Relaxed structures from a DFT study of an adlayer of atomic H on Ru/Si-terminated CsCl-type RuSi(110)

They can include metastable forms and reference structures, such as a clean host or a free molecule. Learned potentials proposed many of the starting structures, and made any amorphous part.

A slab (H12Ru32Si32), relaxed in rev-vdW-DF2 with the first 32 atoms held:
76
Lattice="10.1525 0 0 -3.3842 9.5719 0 0 0 22.5" pbc="T T F"
Ru 0.846 1.196 6
Si 3.384 1.196 6
Ru 5.922 1.196 6
Si 8.46 1.196 6
Si 0 3.59 6
Ru 2.538 3.59 6
Si 5.076 3.59 6
Ru 7.614 3.59 6
Ru -0.846 5.982 6
Si 1.692 5.982 6
Ru 4.23 5.982 6
Si 6.768 5.982 6
Si -1.692 8.375 6
Ru 0.846 8.375 6
Si 3.384 8.375 6
Ru 5.922 8.375 6
Si 0 0 8.072
Ru 2.538 0 8.072
Si 5.076 0 8.072
Ru 7.614 0 8.072
Ru -0.846 2.393 8.072
Si 1.692 2.393 8.072
Ru 4.23 2.393 8.072
Si 6.768 2.393 8.072
Si -1.692 4.786 8.072
Ru 0.846 4.786 8.072
Si 3.384 4.786 8.072
Ru 5.922 4.786 8.072
Ru -2.538 7.179 8.072
Si 0 7.179 8.072
Ru 2.538 7.179 8.072
Si 5.076 7.179 8.072
Ru 5.922 1.198 10.107
Ru 2.537 3.59 10.107
Ru -0.846 5.983 10.107
Ru 5.922 8.376 10.107
Ru 0.846 1.196 10.157
Si 3.376 1.185 10.191
Si 8.469 1.209 10.191
Si -0.008 3.578 10.191
Si 5.085 3.601 10.191
Ru 7.615 3.59 10.158
Si 1.701 5.995 10.192
Ru 4.231 5.982 10.157
Si 6.76 5.971 10.191
Si -1.684 8.388 10.191
Ru 0.847 8.375 10.157
Si 3.376 8.364 10.192
Si 5.104 0.039 12.226
Ru 7.614 0.001 12.177
Si 1.719 2.432 12.225
Ru 4.23 2.394 12.177
Si 6.741 2.354 12.225
Si 3.357 4.747 12.226
Si -1.664 4.825 12.226
Ru 0.846 4.787 12.178
Si -0.028 7.14 12.226
Ru -2.539 7.18 12.177
Si 5.104 7.217 12.225
Si 6.741 9.533 12.225
Ru 2.539 0 12.261
Ru -0.845 2.393 12.261
Ru 5.923 4.785 12.261
Ru 2.54 7.179 12.261
H 1.791 0.529 13.614
H -0.099 1.863 13.615
H 8.559 2.92 13.615
H 6.671 4.256 13.616
H 5.176 5.314 13.615
H 3.286 6.652 13.616
H 1.791 7.71 13.614
H -0.098 9.043 13.615
H 7.615 0.002 13.813
H 4.23 2.393 13.814
H 0.846 4.786 13.814
H -2.539 7.18 13.814

A slab (H12Ru32Si32), relaxed in rev-vdW-DF2 with the first 32 atoms held:
76
Lattice="10.1525 0 0 -3.3842 9.5719 0 0 0 22.5" pbc="T T F"
Ru 0.846 1.196 6
Si 3.384 1.196 6
Ru 5.922 1.196 6
Si 8.46 1.196 6
Si 0 3.59 6
Ru 2.538 3.59 6
Si 5.076 3.59 6
Ru 7.614 3.59 6
Ru -0.846 5.982 6
Si 1.692 5.982 6
Ru 4.23 5.982 6
Si 6.768 5.982 6
Si -1.692 8.375 6
Ru 0.846 8.375 6
Si 3.384 8.375 6
Ru 5.922 8.375 6
Si 0 0 8.072
Ru 2.538 0 8.072
Si 5.076 0 8.072
Ru 7.614 0 8.072
Ru -0.846 2.393 8.072
Si 1.692 2.393 8.072
Ru 4.23 2.393 8.072
Si 6.768 2.393 8.072
Si -1.692 4.786 8.072
Ru 0.846 4.786 8.072
Si 3.384 4.786 8.072
Ru 5.922 4.786 8.072
Ru -2.538 7.179 8.072
Si 0 7.179 8.072
Ru 2.538 7.179 8.072
Si 5.076 7.179 8.072
Ru 5.905 1.206 10.137
Ru 2.553 3.581 10.137
Ru -0.844 5.981 10.105
Ru 4.242 5.977 10.129
Ru 0.834 8.381 10.129
Ru 5.919 8.378 10.105
Ru 0.847 1.194 10.162
Si 3.391 1.194 10.2
Si 8.476 1.205 10.196
Si -0.017 3.58 10.196
Si 5.069 3.592 10.2
Ru 7.615 3.591 10.162
Si 1.68 5.983 10.176
Si 6.752 5.975 10.186
Si -1.676 8.383 10.186
Si 3.397 8.376 10.176
Ru 7.61 0.009 12.18
Si 1.69 2.419 12.192
Si 6.77 2.367 12.193
Si -1.646 4.832 12.229
Ru 0.848 4.779 12.18
Si 3.374 4.816 12.218
Ru -2.539 7.179 12.169
Ru 2.539 7.179 12.168
Si 1.703 9.542 12.219
Si 6.722 9.526 12.229
Ru 2.545 0 12.26
Ru -0.844 2.392 12.271
Ru 4.228 2.394 12.267
Ru 5.917 4.783 12.261
Si 0.002 7.148 12.263
Si 5.074 7.21 12.264
H 1.788 0.529 13.609
H 4.982 1.841 13.613
H -0.096 1.857 13.621
H 3.473 2.947 13.613
H 8.554 2.931 13.616
H 6.671 4.257 13.611
H 5.167 5.318 13.616
H -0.094 9.038 13.619
H 7.409 0.142 13.798
H 1.03 4.659 13.801
H -2.539 7.178 13.807
H 2.526 7.187 13.802

A slab (H14Ru32Si32), relaxed in rev-vdW-DF2 with the first 32 atoms held:
78
Lattice="10.1525 0 0 -3.3842 9.5719 0 0 0 22.5" pbc="T T F"
Ru 0.846 1.196 6
Si 3.384 1.196 6
Ru 5.922 1.196 6
Si 8.46 1.196 6
Si 0 3.59 6
Ru 2.538 3.59 6
Si 5.076 3.59 6
Ru 7.614 3.59 6
Ru -0.846 5.982 6
Si 1.692 5.982 6
Ru 4.23 5.982 6
Si 6.768 5.982 6
Si -1.692 8.375 6
Ru 0.846 8.375 6
Si 3.384 8.375 6
Ru 5.922 8.375 6
Si 0 0 8.072
Ru 2.538 0 8.072
Si 5.076 0 8.072
Ru 7.614 0 8.072
Ru -0.846 2.393 8.072
Si 1.692 2.393 8.072
Ru 4.23 2.393 8.072
Si 6.768 2.393 8.072
Si -1.692 4.786 8.072
Ru 0.846 4.786 8.072
Si 3.384 4.786 8.072
Ru 5.922 4.786 8.072
Ru -2.538 7.179 8.072
Si 0 7.179 8.072
Ru 2.538 7.179 8.072
Si 5.076 7.179 8.072
Ru 5.942 1.183 10.13
Ru 2.538 3.589 10.109
Ru -0.865 5.996 10.13
Ru 0.851 1.203 10.161
Si 3.37 1.186 10.178
Si 8.458 1.198 10.188
Si -0.005 3.572 10.177
Si 5.081 3.607 10.178
Ru 7.614 3.59 10.161
Si 1.706 5.993 10.178
Ru 4.225 5.976 10.161
Si 6.771 5.981 10.188
Si -1.689 8.374 10.188
Ru 0.846 8.376 10.161
Si 3.381 8.377 10.188
Ru 5.923 8.375 10.161
Si 0.012 0.016 12.174
Si 5.086 0.026 12.192
Ru 4.245 2.384 12.167
Si 6.748 2.375 12.192
Si 1.739 2.458 12.229
Si 3.338 4.72 12.229
Si -1.672 4.803 12.192
Ru 0.832 4.795 12.167
Si -0.009 7.154 12.192
Si 5.065 7.162 12.174
Ru 9.299 2.381 12.258
Ru 5.929 4.798 12.258
Ru 2.546 7.189 12.258
Ru 7.61 7.183 12.262
Ru -0.854 9.562 12.258
Ru 4.236 9.567 12.262
H 1.784 0.536 13.607
H 6.858 0.534 13.609
H -0.088 1.856 13.605
H 8.532 2.912 13.602
H 6.7 4.266 13.6
H 5.166 5.32 13.608
H -1.775 6.641 13.604
H 3.296 6.642 13.605
H 1.79 7.735 13.602
H 6.854 7.718 13.609
H -0.095 9.013 13.6
H 4.997 9.029 13.606
H 4.33 2.323 13.801
H 0.743 4.858 13.8

A slab (H14Ru32Si32), relaxed in rev-vdW-DF2 with the first 32 atoms held:
78
Lattice="10.1525 0 0 -3.3842 9.5719 0 0 0 22.5" pbc="T T F"
Ru 0.846 1.196 6
Si 3.384 1.196 6
Ru 5.922 1.196 6
Si 8.46 1.196 6
Si 0 3.59 6
Ru 2.538 3.59 6
Si 5.076 3.59 6
Ru 7.614 3.59 6
Ru -0.846 5.982 6
Si 1.692 5.982 6
Ru 4.23 5.982 6
Si 6.768 5.982 6
Si -1.692 8.375 6
Ru 0.846 8.375 6
Si 3.384 8.375 6
Ru 5.922 8.375 6
Si 0 0 8.072
Ru 2.538 0 8.072
Si 5.076 0 8.072
Ru 7.614 0 8.072
Ru -0.846 2.393 8.072
Si 1.692 2.393 8.072
Ru 4.23 2.393 8.072
Si 6.768 2.393 8.072
Si -1.692 4.786 8.072
Ru 0.846 4.786 8.072
Si 3.384 4.786 8.072
Ru 5.922 4.786 8.072
Ru -2.538 7.179 8.072
Si 0 7.179 8.072
Ru 2.538 7.179 8.072
Si 5.076 7.179 8.072
Ru 5.905 1.208 10.131
Ru 2.555 3.578 10.13
Ru -0.863 5.994 10.131
Ru 5.939 8.364 10.13
Ru 0.846 1.196 10.162
Si 3.383 1.194 10.187
Si 8.471 1.212 10.18
Si -0.01 3.576 10.18
Si 5.076 3.589 10.187
Ru 7.615 3.589 10.162
Si 1.703 5.998 10.18
Ru 4.23 5.982 10.162
Si 6.767 5.981 10.187
Si -1.692 8.375 10.187
Ru 0.847 8.375 10.162
Si 3.375 8.362 10.18
Si 5.112 0.011 12.197
Ru 7.616 0.003 12.167
Si 1.691 2.431 12.196
Si 6.77 2.356 12.197
Si -1.655 4.797 12.197
Ru 0.848 4.789 12.167
Si 3.35 4.776 12.197
Ru 5.921 4.782 12.25
Si 0.002 7.142 12.197
Si 5.075 7.216 12.197
Ru -0.848 9.568 12.25
Si 6.733 9.561 12.196
Ru -0.843 2.395 12.267
Ru 4.227 2.39 12.264
Ru 2.541 7.181 12.267
Ru 7.611 7.176 12.264
H 1.771 0.536 13.593
H -0.085 1.861 13.612
H 4.984 1.854 13.614
H 3.468 2.925 13.613
H 8.553 2.933 13.612
H 6.684 4.241 13.593
H 5.156 5.321 13.593
H -1.785 6.64 13.614
H 3.3 6.648 13.612
H 1.784 7.718 13.612
H 6.854 7.711 13.614
H -0.086 9.027 13.593
H 7.621 0 13.804
H 0.855 4.783 13.804

A slab (H16Ru32Si32), relaxed in rev-vdW-DF2 with the first 32 atoms held:
80
Lattice="10.1525 0 0 -3.3842 9.5719 0 0 0 22.5" pbc="T T F"
Ru 0.846 1.196 6
Si 3.384 1.196 6
Ru 5.922 1.196 6
Si 8.46 1.196 6
Si 0 3.59 6
Ru 2.538 3.59 6
Si 5.076 3.59 6
Ru 7.614 3.59 6
Ru -0.846 5.982 6
Si 1.692 5.982 6
Ru 4.23 5.982 6
Si 6.768 5.982 6
Si -1.692 8.375 6
Ru 0.846 8.375 6
Si 3.384 8.375 6
Ru 5.922 8.375 6
Si 0 0 8.072
Ru 2.538 0 8.072
Si 5.076 0 8.072
Ru 7.614 0 8.072
Ru -0.846 2.393 8.072
Si 1.692 2.393 8.072
Ru 4.23 2.393 8.072
Si 6.768 2.393 8.072
Si -1.692 4.786 8.072
Ru 0.846 4.786 8.072
Si 3.384 4.786 8.072
Ru 5.922 4.786 8.072
Ru -2.538 7.179 8.072
Si 0 7.179 8.072
Ru 2.538 7.179 8.072
Si 5.076 7.179 8.072
Ru 0.847 1.195 10.165
Si 3.384 1.196 10.165
Ru 5.921 1.197 10.164
Si 8.461 1.197 10.165
Si 0 3.59 10.166
Ru 2.537 3.59 10.164
Si 5.076 3.589 10.165
Ru 7.616 3.589 10.165
Ru -0.847 5.983 10.164
Si 1.692 5.982 10.166
Ru 4.231 5.981 10.165
Si 6.768 5.982 10.165
Si -1.692 8.375 10.165
Ru 0.847 8.374 10.165
Si 3.384 8.376 10.165
Ru 5.921 8.376 10.164
Si 0 0 12.165
Si 5.076 0 12.165
Si 1.692 2.393 12.165
Si 6.768 2.393 12.165
Si -1.692 4.786 12.165
Si 3.384 4.786 12.165
Si 0 7.179 12.165
Si 5.076 7.179 12.165
Ru 7.613 0.002 12.254
Ru -0.844 2.392 12.254
Ru 4.227 2.393 12.254
Ru 0.845 4.788 12.254
Ru 5.923 4.784 12.254
Ru 2.541 7.178 12.254
Ru 7.612 7.179 12.254
Ru -0.845 9.57 12.254
H 1.769 0.542 13.593
H 6.847 0.543 13.596
H 4.997 1.849 13.593
H -0.077 1.851 13.596
H 3.461 2.935 13.596
H 8.539 2.936 13.592
H 1.614 4.244 13.593
H 6.69 4.241 13.595
H 0.079 5.329 13.597
H 5.153 5.328 13.592
H -1.771 6.634 13.592
H 3.307 6.637 13.596
H 1.771 7.722 13.593
H 6.846 7.721 13.596
H -0.078 9.027 13.596
H 4.999 9.029 13.592

A slab (H16Ru32Si32), relaxed in rev-vdW-DF2 with the first 32 atoms held:
80
Lattice="10.1525 0 0 -3.3842 9.5719 0 0 0 22.5" pbc="T T F"
Ru 0.846 1.196 6
Si 3.384 1.196 6
Ru 5.922 1.196 6
Si 8.46 1.196 6
Si 0 3.59 6
Ru 2.538 3.59 6
Si 5.076 3.59 6
Ru 7.614 3.59 6
Ru -0.846 5.982 6
Si 1.692 5.982 6
Ru 4.23 5.982 6
Si 6.768 5.982 6
Si -1.692 8.375 6
Ru 0.846 8.375 6
Si 3.384 8.375 6
Ru 5.922 8.375 6
Si 0 0 8.072
Ru 2.538 0 8.072
Si 5.076 0 8.072
Ru 7.614 0 8.072
Ru -0.846 2.393 8.072
Si 1.692 2.393 8.072
Ru 4.23 2.393 8.072
Si 6.768 2.393 8.072
Si -1.692 4.786 8.072
Ru 0.846 4.786 8.072
Si 3.384 4.786 8.072
Ru 5.922 4.786 8.072
Ru -2.538 7.179 8.072
Si 0 7.179 8.072
Ru 2.538 7.179 8.072
Si 5.076 7.179 8.072
Ru 0.846 1.197 10.164
Si 3.384 1.196 10.165
Ru 5.923 1.195 10.164
Si 8.461 1.197 10.166
Si 0.001 3.59 10.165
Ru 2.539 3.589 10.165
Si 5.076 3.589 10.165
Ru 7.614 3.59 10.164
Ru -0.846 5.982 10.164
Si 1.692 5.982 10.166
Ru 4.23 5.983 10.164
Si 6.768 5.982 10.165
Si -1.693 8.375 10.165
Ru 0.846 8.375 10.164
Si 3.384 8.375 10.166
Ru 5.923 8.375 10.165
Si 0.001 0 12.164
Si 5.077 -0.001 12.165
Si 1.693 2.393 12.165
Si 6.769 2.393 12.164
Si -1.692 4.786 12.164
Si 3.385 4.786 12.164
Si 0 7.179 12.165
Si 5.076 7.178 12.165
Ru 7.617 0.001 12.253
Ru -0.846 2.395 12.254
Ru 4.231 2.39 12.253
Ru 0.848 4.787 12.253
Ru 5.92 4.785 12.254
Ru 2.539 7.181 12.254
Ru 7.614 7.176 12.253
Ru -0.848 9.571 12.254
H 1.769 0.54 13.595
H 6.845 0.547 13.591
H 4.994 1.842 13.595
H -0.075 1.852 13.593
H 3.46 2.934 13.592
H 8.539 2.938 13.595
H 1.617 4.245 13.594
H 6.69 4.24 13.593
H 0.08 5.332 13.593
H 5.153 5.326 13.596
H -1.773 6.632 13.595
H 3.309 6.642 13.595
H 1.772 7.724 13.595
H 6.843 7.719 13.593
H -0.08 9.026 13.594
H 4.999 9.032 13.596

A slab (H16Ru32Si32), relaxed in rev-vdW-DF2 with the first 32 atoms held:
80
Lattice="10.1525 0 0 -3.3842 9.5719 0 0 0 22.5" pbc="T T F"
Ru 0.846 1.196 6
Si 3.384 1.196 6
Ru 5.922 1.196 6
Si 8.46 1.196 6
Si 0 3.59 6
Ru 2.538 3.59 6
Si 5.076 3.59 6
Ru 7.614 3.59 6
Ru -0.846 5.982 6
Si 1.692 5.982 6
Ru 4.23 5.982 6
Si 6.768 5.982 6
Si -1.692 8.375 6
Ru 0.846 8.375 6
Si 3.384 8.375 6
Ru 5.922 8.375 6
Si 0 0 8.072
Ru 2.538 0 8.072
Si 5.076 0 8.072
Ru 7.614 0 8.072
Ru -0.846 2.393 8.072
Si 1.692 2.393 8.072
Ru 4.23 2.393 8.072
Si 6.768 2.393 8.072
Si -1.692 4.786 8.072
Ru 0.846 4.786 8.072
Si 3.384 4.786 8.072
Ru 5.922 4.786 8.072
Ru -2.538 7.179 8.072
Si 0 7.179 8.072
Ru 2.538 7.179 8.072
Si 5.076 7.179 8.072
Ru 0.845 1.197 10.164
Si 3.382 1.194 10.166
Ru 5.922 1.195 10.164
Si 8.461 1.197 10.166
Si 0.001 3.59 10.165
Ru 2.538 3.589 10.164
Si 5.075 3.587 10.165
Ru 7.613 3.589 10.164
Ru -0.846 5.981 10.164
Si 1.692 5.983 10.165
Ru 4.229 5.983 10.164
Si 6.767 5.981 10.166
Si -1.693 8.374 10.165
Ru 0.846 8.375 10.165
Si 3.385 8.376 10.166
Ru 5.923 8.375 10.165
Si 0.001 0 12.165
Si 1.691 2.393 12.165
Si 6.768 2.392 12.164
Si -1.692 4.786 12.165
Si 3.384 4.785 12.164
Si 0 7.178 12.165
Si 5.076 7.178 12.164
Si 1.692 9.571 12.166
Ru 7.618 0.003 12.254
Ru -0.845 2.397 12.254
Ru 4.228 2.387 12.253
Ru 0.85 4.789 12.253
Ru 5.918 4.782 12.253
Ru 2.54 7.183 12.254
Ru 7.613 7.173 12.254
Ru -0.85 9.568 12.254
H 1.765 0.536 13.595
H 6.85 0.55 13.593
H 4.992 1.84 13.595
H -0.076 1.855 13.594
H 3.457 2.932 13.591
H 8.539 2.94 13.594
H 1.616 4.249 13.596
H 6.687 4.237 13.592
H 0.082 5.337 13.592
H 5.149 5.323 13.594
H -1.777 6.626 13.596
H 3.311 6.641 13.593
H 1.773 7.721 13.597
H 6.844 7.718 13.593
H -0.081 9.027 13.594
H 5.003 9.033 13.595

A slab (H20Ru32Si32), relaxed in rev-vdW-DF2 with the first 32 atoms held:
84
Lattice="10.1525 0 0 -3.3842 9.5719 0 0 0 22.5" pbc="T T F"
Ru 0.846 1.196 6
Si 3.384 1.196 6
Ru 5.922 1.196 6
Si 8.46 1.196 6
Si 0 3.59 6
Ru 2.538 3.59 6
Si 5.076 3.59 6
Ru 7.614 3.59 6
Ru -0.846 5.982 6
Si 1.692 5.982 6
Ru 4.23 5.982 6
Si 6.768 5.982 6
Si -1.692 8.375 6
Ru 0.846 8.375 6
Si 3.384 8.375 6
Ru 5.922 8.375 6
Si 0 0 8.072
Ru 2.538 0 8.072
Si 5.076 0 8.072
Ru 7.614 0 8.072
Ru -0.846 2.393 8.072
Si 1.692 2.393 8.072
Ru 4.23 2.393 8.072
Si 6.768 2.393 8.072
Si -1.692 4.786 8.072
Ru 0.846 4.786 8.072
Si 3.384 4.786 8.072
Ru 5.922 4.786 8.072
Ru -2.538 7.179 8.072
Si 0 7.179 8.072
Ru 2.538 7.179 8.072
Si 5.076 7.179 8.072
Ru 0.862 1.17 10.102
Ru 5.865 1.195 10.121
Ru 2.542 3.61 10.089
Ru 7.679 3.583 10.128
Ru 4.256 5.957 10.1
Ru 5.879 8.436 10.127
Si 3.332 1.236 10.188
Si 8.424 1.243 10.209
Si 0.067 3.568 10.18
Si 5.123 3.563 10.171
Ru -0.877 6.001 10.155
Si 1.712 5.989 10.159
Si 6.716 6.005 10.19
Ru 0.869 8.34 10.162
Si -1.701 8.369 10.169
Si 3.435 8.372 10.193
Si 3.347 4.789 12.032
Si -3.355 9.546 12.041
Si 8.438 4.719 12.122
Si 1.681 9.55 12.094
Ru 0.835 4.854 12.226
Si -0.022 7.15 12.153
Ru -0.63 2.363 12.327
Ru 4.092 2.432 12.278
Ru 5.939 4.702 12.259
Ru 2.66 7.181 12.253
Ru 7.535 7.166 12.252
Ru -0.796 9.522 12.263
Ru 7.487 0.169 12.377
Si 1.704 2.295 13.147
Si 6.333 2.314 13.132
Si 5.086 6.987 13.071
H 8.309 1.482 13.227
H 8.808 3.384 13.433
H 3.488 3.294 13.521
H -1.846 6.521 13.546
H 1.805 7.756 13.524
H 1.821 0.425 13.647
H 1.575 4.306 13.585
H 6.86 4.318 13.553
H 0.109 5.442 13.573
H 0.028 9.014 13.585
H 4.948 8.989 13.566
H 4.627 1.816 13.726
H 5.165 5.124 13.653
H 3.182 6.661 13.705
H 6.945 7.751 13.653
H 6.801 0.237 13.837
H -0.102 1.952 13.807
H 1.803 2.392 14.646
H 6.636 2.417 14.598
H 5.103 7.101 14.572

A slab (H20Ru32Si32), relaxed in rev-vdW-DF2 with the first 32 atoms held:
84
Lattice="10.1525 0 0 -3.3842 9.5719 0 0 0 22.5" pbc="T T F"
Ru 0.846 1.196 6
Si 3.384 1.196 6
Ru 5.922 1.196 6
Si 8.46 1.196 6
Si 0 3.59 6
Ru 2.538 3.59 6
Si 5.076 3.59 6
Ru 7.614 3.59 6
Ru -0.846 5.982 6
Si 1.692 5.982 6
Ru 4.23 5.982 6
Si 6.768 5.982 6
Si -1.692 8.375 6
Ru 0.846 8.375 6
Si 3.384 8.375 6
Ru 5.922 8.375 6
Si 0 0 8.072
Ru 2.538 0 8.072
Si 5.076 0 8.072
Ru 7.614 0 8.072
Ru -0.846 2.393 8.072
Si 1.692 2.393 8.072
Ru 4.23 2.393 8.072
Si 6.768 2.393 8.072
Si -1.692 4.786 8.072
Ru 0.846 4.786 8.072
Si 3.384 4.786 8.072
Ru 5.922 4.786 8.072
Ru -2.538 7.179 8.072
Si 0 7.179 8.072
Ru 2.538 7.179 8.072
Si 5.076 7.179 8.072
Ru 0.832 1.189 10.143
Si 3.379 1.201 10.147
Ru 5.897 1.201 10.062
Ru 2.54 3.606 10.143
Ru 7.644 3.591 10.09
Ru -0.838 5.954 10.09
Ru 0.833 8.398 10.062
Si 3.36 8.392 10.144
Si 8.41 1.245 10.185
Si 5.125 3.548 10.185
Si 0.012 3.58 10.169
Si 1.629 6.013 10.185
Si 6.784 5.972 10.223
Si -1.636 8.344 10.185
Ru 4.265 5.978 10.254
Ru 5.937 8.345 10.254
Si 5.033 0.031 12.026
Si -1.624 4.737 12.04
Ru 2.535 0.01 12.212
Ru 7.52 0.104 12.209
Si 1.709 2.381 12.155
Ru 4.219 2.393 12.212
Si 3.406 4.778 12.183
Ru 2.409 7.232 12.209
Si -3.369 9.554 12.182
Ru -0.824 2.356 12.256
Ru 6.024 4.631 12.304
Ru 0.888 4.777 12.255
Ru -2.358 7.135 12.304
Si 4.811 7.367 12.344
Si 6.8 2.397 13.115
H 6.662 6.057 13.114
Si 0.006 7.147 13.115
H 4.805 5.008 13.409
H 7.033 8.158 13.41
H 3.107 6.589 13.541
H 4.976 9.232 13.541
H 6.772 0.415 13.62
H 1.779 0.563 13.555
H -0.091 1.697 13.568
H 4.939 1.833 13.581
H 3.446 2.92 13.556
H 8.642 2.911 13.646
H 1.756 4.308 13.566
H 0.137 5.239 13.647
H 1.863 7.834 13.618
H -0.081 9.09 13.582
H 6.593 4.236 13.773
H -1.796 6.73 13.772
H 5.166 7.116 13.758
H 6.772 2.308 14.619
H 0.082 7.203 14.619

A slab (H20Ru32Si32), relaxed in rev-vdW-DF2 with the first 32 atoms held:
84
Lattice="10.1525 0 0 -3.3842 9.5719 0 0 0 22.5" pbc="T T F"
Ru 0.846 1.196 6
Si 3.384 1.196 6
Ru 5.922 1.196 6
Si 8.46 1.196 6
Si 0 3.59 6
Ru 2.538 3.59 6
Si 5.076 3.59 6
Ru 7.614 3.59 6
Ru -0.846 5.982 6
Si 1.692 5.982 6
Ru 4.23 5.982 6
Si 6.768 5.982 6
Si -1.692 8.375 6
Ru 0.846 8.375 6
Si 3.384 8.375 6
Ru 5.922 8.375 6
Si 0 0 8.072
Ru 2.538 0 8.072
Si 5.076 0 8.072
Ru 7.614 0 8.072
Ru -0.846 2.393 8.072
Si 1.692 2.393 8.072
Ru 4.23 2.393 8.072
Si 6.768 2.393 8.072
Si -1.692 4.786 8.072
Ru 0.846 4.786 8.072
Si 3.384 4.786 8.072
Ru 5.922 4.786 8.072
Ru -2.538 7.179 8.072
Si 0 7.179 8.072
Ru 2.538 7.179 8.072
Si 5.076 7.179 8.072
Ru 0.814 1.153 10.087
Ru 5.872 1.198 10.09
Ru 2.568 3.619 10.082
Ru 7.67 3.588 10.068
Ru -0.82 5.983 10.125
Si 1.683 5.964 10.147
Ru 0.83 8.396 10.147
Si 8.406 1.229 10.195
Si 3.328 1.272 10.188
Si 0.046 3.517 10.172
Si 5.136 3.556 10.188
Ru 4.266 5.993 10.237
Si 6.798 5.972 10.162
Si -1.68 8.399 10.157
Si 3.358 8.374 10.235
Ru 5.84 8.381 10.251
Si -0.002 0.005 12.125
Si 4.994 0.117 12.075
Si -1.66 4.705 12.085
Si 3.311 4.785 12.112
Si 0.009 7.178 12.149
Ru 2.534 0.078 12.239
Ru -0.816 2.335 12.242
Ru 0.81 4.712 12.198
Ru 6.074 4.696 12.225
Ru -2.43 7.202 12.209
Ru 7.429 0.153 12.332
Ru 4.189 2.499 12.269
Ru 2.403 7.123 12.288
Si 5.29 6.98 12.36
Si 1.647 2.379 13.053
Si 6.683 2.386 13.127
H 3.397 8.332 13.17
H 5.253 9.335 13.407
H -0.076 5.191 13.493
H 5.224 5.166 13.536
H 3.082 6.275 13.53
H -1.589 6.725 13.53
H 0.053 9.169 13.525
H 8.602 2.984 13.565
H 3.579 3.279 13.578
H 1.505 4.278 13.613
H 1.504 7.488 13.605
H 7.042 7.735 13.588
H 1.794 0.413 13.654
H -0.18 1.785 13.65
H 4.828 1.89 13.664
H 6.782 4.441 13.663
H 6.941 0.509 13.832
H 4.99 7.267 13.779
H 1.702 2.401 14.557
H 6.739 2.488 14.628

A slab (H23Ru32Si32), relaxed in rev-vdW-DF2 with the first 32 atoms held:
87
Lattice="10.1525 0 0 -3.3842 9.5719 0 0 0 22.5" pbc="T T F"
Ru 0.846 1.196 6
Si 3.384 1.196 6
Ru 5.922 1.196 6
Si 8.46 1.196 6
Si 0 3.59 6
Ru 2.538 3.59 6
Si 5.076 3.59 6
Ru 7.614 3.59 6
Ru -0.846 5.982 6
Si 1.692 5.982 6
Ru 4.23 5.982 6
Si 6.768 5.982 6
Si -1.692 8.375 6
Ru 0.846 8.375 6
Si 3.384 8.375 6
Ru 5.922 8.375 6
Si 0 0 8.072
Ru 2.538 0 8.072
Si 5.076 0 8.072
Ru 7.614 0 8.072
Ru -0.846 2.393 8.072
Si 1.692 2.393 8.072
Ru 4.23 2.393 8.072
Si 6.768 2.393 8.072
Si -1.692 4.786 8.072
Ru 0.846 4.786 8.072
Si 3.384 4.786 8.072
Ru 5.922 4.786 8.072
Ru -2.538 7.179 8.072
Si 0 7.179 8.072
Ru 2.538 7.179 8.072
Si 5.076 7.179 8.072
Ru 5.971 1.144 10.126
Ru 0.789 1.216 10.121
Si 8.421 1.214 10.135
Si 0.02 3.555 10.132
Ru 2.598 3.572 10.091
Si 5.122 3.576 10.149
Ru 7.595 3.635 10.129
Ru -0.825 5.966 10.105
Ru 4.158 6.003 10.138
Si 3.413 8.338 10.14
Ru 0.824 8.418 10.124
Ru 5.965 8.366 10.134
Si 3.354 1.233 10.155
Si 1.633 5.98 10.155
Si 6.736 6.024 10.155
Si -1.644 8.366 10.166
Si 5.12 0.012 12.029
Si 0.014 0.059 12.034
Si -1.617 4.828 12.029
Si 3.346 4.814 12.046
Ru 2.547 0.261 12.281
Ru 4.464 2.471 12.264
Ru 0.885 4.428 12.265
Ru 5.929 5.02 12.271
Ru -2.325 7.279 12.297
Ru 8.951 2.309 12.406
Ru 2.143 7.103 12.437
Ru 4.272 9.195 12.428
H 0.338 2.928 12.975
H 0.867 5.957 13.042
H 7.74 1.231 13.071
H 3.636 7.688 13.074
H 5.276 1.499 13.325
Si 2.294 2.632 13.264
Si 6.684 2.993 13.271
H 4.737 5.463 13.327
H -1.476 6.295 13.336
Si 5.668 7.275 13.297
Si -0.113 7.801 13.321
H 1.468 0.895 13.368
H 6.713 0.026 13.687
H -0.496 1.572 13.672
H 2.827 6.266 13.654
H 4.046 2.959 13.792
H 8.585 3.007 13.829
H 0.524 4.598 13.846
H 6.578 4.751 13.784
H 7.362 7.794 13.813
H -0.187 9.566 13.796
H 1.775 7.673 13.908
H 5.023 9.035 13.86
H 6.616 2.691 14.743
H 2.085 2.579 14.752
H 5.409 7.103 14.768
H -0.192 7.54 14.8
